Relaxed structures: Fm-3m NaCl(110) on F-43m CdSe(110)

4 cells of NaCl(110) on 3 of CdSe(110), with [1-10] along [1-1-2]; the film is strained by −4.7% and −4.7% in the plane and +4.2% along its normal. The learned potential PET-MAD placed the film on the substrate, for up to three pairs of terminations. DFT then relaxed up to 6 Å on each side of the interface, with the rest of the substrate held and the rest of the film rigid, and the same atoms of each slab alone.

The interface (33 Cd, 40 Cl, 40 Na and 33 Se atoms), relaxed in r2SCAN+rVV10:
146
Lattice="4.3211 6.1109 0 -8.6421 6.1109 0 0 0 56" pbc="T T F"
Se -2.155 1.693 6.569
Se -6.476 7.804 6.569
Se -2.155 7.804 6.569
Cd 0.005 0.479 7.301
Cd -4.316 6.59 7.301
Cd 0.005 6.59 7.301
Cd -2.156 3.071 8.793
Cd 2.165 3.071 8.793
Cd -2.156 9.182 8.793
Se -4.318 4.598 8.963
Se 0.003 4.598 8.963
Se -4.318 10.708 8.963
Se -2.156 1.574 11.03
Se -6.477 7.685 11.03
Se -2.156 7.685 11.03
Cd 0.005 0.041 11.12
Cd -4.316 6.152 11.12
Cd 0.005 6.152 11.12
Cd -2.16 3.055 13.225
Cd 2.16 3.055 13.225
Se -4.321 4.583 13.225
Se 0 4.583 13.225
Cd -2.16 9.166 13.225
Se -4.321 10.694 13.225
Cd 0 0 15.386
Se -2.161 1.528 15.386
Cd -4.321 6.111 15.386
Cd 0 6.111 15.386
Se -6.482 7.639 15.386
Se -2.161 7.639 15.386
Cd -2.16 3.055 17.546
Cd 2.16 3.055 17.546
Se -4.321 4.583 17.546
Se 0 4.583 17.546
Cd -2.16 9.166 17.546
Se -4.321 10.694 17.546
Cd 0 0 19.707
Se -2.16 1.528 19.707
Cd -4.321 6.111 19.707
Cd 0 6.111 19.707
Se -6.482 7.639 19.707
Se -2.161 7.639 19.707
Cd -2.16 3.055 21.867
Cd 2.16 3.055 21.867
Se -4.321 4.583 21.867
Se 0 4.583 21.867
Cd -2.16 9.166 21.867
Se -4.321 10.694 21.867
Cd -0.008 0.015 24.007
Se -2.156 1.544 24.042
Cd -4.341 6.14 23.993
Cd 0.03 6.072 24.041
Se -2.149 7.606 23.984
Se -6.497 7.667 24.045
Se -4.3 4.435 26.018
Cd -2.318 9.259 26.033
Cd -2.05 3.064 26.208
Se -4.44 10.785 26.211
Se 0.067 4.642 26.299
Cd -6.445 9.076 26.306
Cd -0.087 6.812 27.792
Cd -4.16 6.108 27.969
Cd -0.079 0.199 28.315
Se -6.372 7.441 28.336
Se -2.334 7.922 28.256
Se -2.169 1.782 28.535
Cl -3.569 5.207 30.593
Cl -5.042 11.137 30.615
Na -1.424 3.577 30.925
Na -2.937 9.45 30.854
Na 1.353 6.508 31.136
Na -5.664 6.867 31.082
Cl 0.823 2.264 31.242
Cl -0.803 7.987 31.244
Na 0.016 0.531 33.049
Na -4.322 3.589 33.05
Cl -6.484 5.1 33
Na -2.17 6.624 33.021
Cl -4.3 8.2 32.991
Cl -2.154 2.054 33.129
Na 2.156 3.584 33.071
Cl -0.02 5.09 33.052
Cl 1.104 2.042 35.133
Na -1.056 3.575 35.102
Cl -3.234 5.11 35.067
Cl 3.232 5.118 35.069
Na -5.39 6.635 35.069
Na 1.042 6.639 35.093
Cl -1.104 8.174 35.126
Na -3.243 9.705 35.077
Na -0.001 0.528 37.139
Cl -2.162 2.056 37.139
Na -4.322 3.584 37.139
Na 2.159 3.584 37.139
Cl -6.483 5.111 37.139
Cl -0.001 5.111 37.139
Na -2.162 6.639 37.139
Cl -4.322 8.167 37.139
Cl 1.079 2.056 39.183
Na -1.081 3.584 39.183
Cl -3.242 5.111 39.183
Cl 3.24 5.111 39.183
Na -5.403 6.639 39.183
Na 1.079 6.639 39.183
Cl -1.082 8.167 39.183
Na -3.242 9.694 39.183
Na -0.001 0.528 41.227
Cl -2.162 2.056 41.227
Na -4.322 3.584 41.227
Na 2.159 3.584 41.227
Cl -6.483 5.111 41.227
Cl -0.001 5.111 41.227
Na -2.162 6.639 41.227
Cl -4.322 8.167 41.227
Cl 1.079 2.056 43.272
Na -1.081 3.584 43.272
Cl -3.242 5.111 43.272
Cl 3.24 5.111 43.272
Na -5.403 6.639 43.272
Na 1.079 6.639 43.272
Cl -1.082 8.167 43.272
Na -3.242 9.694 43.272
Na 0.001 0.526 45.278
Cl -2.158 2.057 45.335
Na -4.321 3.582 45.278
Na 2.161 3.582 45.278
Cl -6.479 5.112 45.335
Cl 0.003 5.112 45.335
Na -2.16 6.637 45.278
Cl -4.318 8.168 45.335
Cl 1.084 2.055 47.311
Cl -3.237 5.11 47.311
Cl 3.244 5.11 47.311
Cl -1.077 8.165 47.311
Na -1.074 3.587 47.428
Na -5.395 6.643 47.428
Na 1.086 6.643 47.428
Na -3.235 9.698 47.428
Na 0.002 0.524 49.227
Na -4.319 3.58 49.227
Na 2.162 3.58 49.227
Na -2.159 6.635 49.227
Cl -2.152 2.057 49.449
Cl -6.473 5.113 49.449
Cl 0.008 5.113 49.449
Cl -4.313 8.168 49.449

The strained slab of Fm-3m NaCl(110) alone (40 Cl and 40 Na atoms), relaxed in r2SCAN+rVV10:
80
Lattice="4.3211 6.1109 0 -8.6421 6.1109 0 0 0 32" pbc="T T F"
Cl 1.079 2.052 6.757
Cl -3.242 5.108 6.757
Cl 3.24 5.108 6.757
Cl -1.081 8.163 6.757
Na -1.085 3.579 6.977
Na -5.406 6.635 6.977
Na 1.076 6.635 6.977
Na -3.245 9.69 6.977
Na -0.004 0.525 8.777
Na -4.325 3.581 8.777
Na 2.157 3.581 8.777
Na -2.164 6.636 8.777
Cl -2.164 2.054 8.894
Cl -6.485 5.109 8.894
Cl -0.003 5.109 8.894
Cl -4.324 8.164 8.894
Cl 1.075 2.053 10.871
Na -1.086 3.581 10.925
Cl -3.246 5.109 10.871
Cl 3.236 5.109 10.871
Na -5.407 6.637 10.925
Na 1.074 6.637 10.925
Cl -1.085 8.164 10.871
Na -3.247 9.692 10.925
Na -0.008 0.526 12.933
Cl -2.168 2.054 12.933
Na -4.329 3.582 12.933
Na 2.153 3.582 12.933
Cl -6.489 5.109 12.933
Cl -0.008 5.109 12.933
Na -2.168 6.637 12.933
Cl -4.329 8.165 12.933
Cl 1.073 2.054 14.977
Na -1.088 3.582 14.977
Cl -3.248 5.109 14.977
Cl 3.233 5.109 14.977
Na -5.409 6.637 14.977
Na 1.073 6.637 14.977
Cl -1.088 8.165 14.977
Na -3.248 9.693 14.977
Na -0.008 0.526 17.021
Cl -2.168 2.054 17.021
Na -4.329 3.582 17.021
Na 2.153 3.582 17.021
Cl -6.489 5.109 17.021
Cl -0.008 5.109 17.021
Na -2.168 6.637 17.021
Cl -4.329 8.165 17.021
Cl 1.073 2.054 19.066
Na -1.088 3.582 19.066
Cl -3.248 5.109 19.066
Cl 3.233 5.109 19.066
Na -5.409 6.637 19.066
Na 1.073 6.637 19.066
Cl -1.088 8.165 19.066
Na -3.248 9.693 19.066
Na -0.006 0.524 21.072
Cl -2.164 2.055 21.129
Na -4.327 3.58 21.072
Na 2.155 3.58 21.072
Cl -6.485 5.111 21.129
Cl -0.003 5.11 21.129
Na -2.166 6.635 21.072
Cl -4.324 8.166 21.129
Cl 1.077 2.053 23.105
Cl -3.244 5.108 23.105
Cl 3.238 5.108 23.105
Cl -1.083 8.164 23.105
Na -1.081 3.585 23.222
Na -5.402 6.641 23.222
Na 1.08 6.641 23.222
Na -3.241 9.696 23.222
Na -0.005 0.522 25.021
Na -4.326 3.578 25.021
Na 2.156 3.578 25.021
Na -2.165 6.633 25.021
Cl -2.159 2.055 25.243
Cl -6.48 5.111 25.243
Cl 0.002 5.111 25.243
Cl -4.319 8.166 25.243
